Relaxed structures: Fd-3m Si(100) on C2221 Y3TaO7(010)

4 cells of Si(100) on 1 of Y3TaO7(010), with [01-1] along [001]; the film is strained by −3.0% and −3.3% in the plane and +2.8% along its normal. The learned potential PET-MAD placed the film on the substrate, for up to three pairs of terminations. DFT then relaxed up to 6 Å on each side of the interface, with the rest of the substrate held and the rest of the film rigid, and the same atoms of each slab alone.

The interface (H8O56Si68Ta8Y24), relaxed in r2SCAN+rVV10:
164
Lattice="7.4245 0 0 0 7.4513 0 0 0 61.44" pbc="T T F"
O 1.857 7.445 6.841
Y 1.898 1.614 8.12
Y 1.816 5.825 8.122
O 1.857 3.72 8.868
O 7.311 1.581 9.128
O 3.827 5.861 9.133
O 3.884 1.573 9.168
O 7.254 5.867 9.176
O 1.857 7.448 9.744
Ta 3.769 0.025 10.307
Ta 7.372 7.423 10.307
Y 0.109 3.518 10.39
Y 3.6 3.925 10.395
O 5.569 7.449 11.075
O 5.569 3.727 11.485
O 0.178 1.525 11.681
O 1.853 3.727 11.748
O 3.531 5.932 11.685
O 3.42 1.295 11.768
O 0.297 6.171 11.777
Y 5.521 1.727 12.783
Y 5.618 5.725 12.782
Y 1.804 1.944 13.149
Y 1.91 5.505 13.153
O 5.568 0 14.15
O 1.856 0 14.251
O 3.9 2.202 14.314
O 7.117 2.353 14.267
O 4.02 5.098 14.267
O 7.236 5.249 14.314
O 1.856 3.726 14.898
Y 3.712 0.195 15.602
Ta 0 3.718 15.602
Ta 3.712 3.733 15.602
Y 0 7.256 15.602
O 5.568 3.726 16.307
O 3.524 2.202 16.89
O 0.308 2.353 16.937
O 3.405 5.098 16.937
O 0.188 5.249 16.89
O 5.568 0 16.953
O 1.856 0 17.055
Y 5.622 1.991 18.035
Y 5.515 5.46 18.035
Y 1.91 1.735 18.403
Y 1.802 5.716 18.403
O 5.568 3.726 19.383
O 4.02 1.372 19.5
O 7.236 1.524 19.548
O 1.856 3.726 19.484
O 3.9 5.928 19.548
O 7.117 6.079 19.5
O 1.856 0 20.131
Ta 3.712 0.008 20.835
Y 0 3.531 20.835
Y 3.712 3.921 20.835
Ta 0 7.444 20.835
O 5.568 0 21.54
O 0.188 1.524 22.123
O 3.524 5.928 22.123
O 3.405 1.372 22.171
O 5.568 3.726 22.187
O 0.308 6.079 22.171
O 1.856 3.726 22.288
Y 5.617 5.671 23.236
Y 5.513 1.786 23.274
Y 1.803 2.014 23.66
Y 1.911 5.44 23.656
O 4.026 4.919 24.604
O 5.507 7.433 24.584
O 7.229 5.228 24.725
O 3.885 2.221 24.764
O 7.131 2.34 24.779
O 1.863 0.005 24.875
O 1.842 3.74 25.443
Y 7.289 7.253 25.885
Y 3.806 0.284 26.004
Ta 3.683 3.781 26.134
Ta 0.027 3.713 26.198
O 5.554 3.75 26.782
O 3.583 5.425 27.173
O 5.609 0.119 27.335
O 3.629 2.164 27.335
O 0.065 5.398 27.27
O 0.168 2.308 27.457
Y 5.515 5.58 28.254
Y 5.595 2.024 28.425
O 5.488 3.866 29.693
Si 1.758 4.458 30.765
Si 5.469 7.133 30.888
Si 5.474 4.593 31.199
Si 1.757 6.668 31.531
Si 3.686 0.205 32.323
Si 7.252 0.202 32.325
Si 0.01 4.12 32.347
Si 3.509 4.119 32.341
Si 3.601 2.159 33.643
Si 7.337 2.158 33.644
Si 3.615 5.871 33.856
Si 7.326 5.871 33.86
Si 1.757 2.148 35.1
Si 5.469 2.169 35.084
Si 1.759 5.898 35.211
Si 5.469 5.896 35.216
Si 1.758 0.303 36.549
Si 5.47 0.303 36.549
Si 1.758 4.028 36.549
Si 5.47 4.028 36.549
Si 3.614 0.303 37.947
Si 7.326 0.303 37.947
Si 3.614 4.029 37.947
Si 7.326 4.029 37.947
Si 3.614 2.166 39.341
Si 7.326 2.166 39.341
Si 3.614 5.891 39.341
Si 7.326 5.891 39.341
Si 1.758 2.166 40.739
Si 5.47 2.166 40.739
Si 1.758 5.891 40.739
Si 5.47 5.891 40.739
Si 1.758 0.303 42.132
Si 5.47 0.303 42.132
Si 1.758 4.028 42.132
Si 5.47 4.028 42.132
Si 3.614 0.303 43.53
Si 7.326 0.303 43.53
Si 3.614 4.029 43.53
Si 7.326 4.029 43.53
Si 3.614 2.166 44.924
Si 7.326 2.166 44.924
Si 3.614 5.891 44.924
Si 7.326 5.891 44.924
Si 1.758 2.166 46.322
Si 5.47 2.166 46.322
Si 1.758 5.891 46.322
Si 5.47 5.891 46.322
Si 1.758 0.303 47.716
Si 5.47 0.303 47.716
Si 1.758 4.028 47.716
Si 5.47 4.028 47.716
Si 3.614 0.303 49.109
Si 7.326 0.303 49.109
Si 3.614 4.029 49.109
Si 7.326 4.029 49.109
Si 3.645 2.165 50.498
Si 7.358 2.165 50.498
Si 3.645 5.891 50.498
Si 7.358 5.891 50.498
Si 1.792 2.17 51.889
Si 5.504 2.17 51.889
Si 1.792 5.895 51.889
Si 5.504 5.895 51.889
Si 1.458 0.307 53.215
Si 5.17 0.307 53.215
Si 1.458 4.032 53.215
Si 5.17 4.032 53.215
H 3.694 0.308 53.391
H 7.406 0.308 53.391
H 3.694 4.033 53.391
H 7.406 4.033 53.391
H 1.956 0.305 54.614
H 5.668 0.305 54.614
H 1.956 4.03 54.614
H 5.668 4.03 54.614

The strained slab of Fd-3m Si(100) alone (H8Si68), relaxed in r2SCAN+rVV10:
76
Lattice="7.4245 0 0 0 7.4513 0 0 0 38.4" pbc="T T F"
Si 1.734 0.836 7.272
Si 5.446 3.499 7.272
Si 5.445 1.289 8.075
Si 1.733 3.046 8.076
Si 3.469 0.373 8.817
Si 7.422 0.374 8.817
Si 3.71 3.961 8.817
Si 7.181 3.962 8.818
Si 3.588 5.893 10.156
Si 7.3 5.894 10.156
Si 3.587 2.167 10.346
Si 7.299 2.168 10.347
Si 1.732 5.883 11.601
Si 5.444 5.905 11.601
Si 1.731 2.163 11.716
Si 5.443 2.173 11.717
Si 1.729 0.305 13.054
Si 5.441 0.305 13.054
Si 1.729 4.031 13.054
Si 5.441 4.031 13.054
Si 3.585 0.305 14.452
Si 7.297 0.305 14.452
Si 3.585 4.031 14.452
Si 7.297 4.031 14.452
Si 3.585 2.168 15.846
Si 7.298 2.168 15.846
Si 3.585 5.894 15.846
Si 7.298 5.894 15.846
Si 1.729 2.168 17.244
Si 5.441 2.168 17.244
Si 1.729 5.894 17.244
Si 5.441 5.894 17.244
Si 1.729 0.305 18.637
Si 5.441 0.305 18.637
Si 1.729 4.031 18.637
Si 5.441 4.031 18.637
Si 3.585 0.305 20.035
Si 7.297 0.305 20.035
Si 3.585 4.031 20.035
Si 7.297 4.031 20.035
Si 3.585 2.168 21.429
Si 7.298 2.168 21.429
Si 3.585 5.894 21.429
Si 7.298 5.894 21.429
Si 1.729 2.168 22.827
Si 5.441 2.168 22.827
Si 1.729 5.894 22.827
Si 5.441 5.894 22.827
Si 1.729 0.305 24.221
Si 5.441 0.305 24.221
Si 1.729 4.031 24.221
Si 5.441 4.031 24.221
Si 3.585 0.305 25.614
Si 7.298 0.305 25.614
Si 3.585 4.031 25.614
Si 7.298 4.031 25.614
Si 3.616 2.168 27.003
Si 7.329 2.168 27.003
Si 3.616 5.894 27.003
Si 7.329 5.894 27.003
Si 1.763 2.172 28.394
Si 5.475 2.172 28.394
Si 1.763 5.898 28.394
Si 5.475 5.898 28.394
Si 1.429 0.309 29.72
Si 5.141 0.309 29.72
Si 1.429 4.035 29.72
Si 5.141 4.035 29.72
H 3.665 0.31 29.896
H 7.377 0.31 29.896
H 3.665 4.036 29.896
H 7.377 4.036 29.896
H 1.927 0.307 31.119
H 5.639 0.307 31.119
H 1.927 4.033 31.119
H 5.639 4.033 31.119
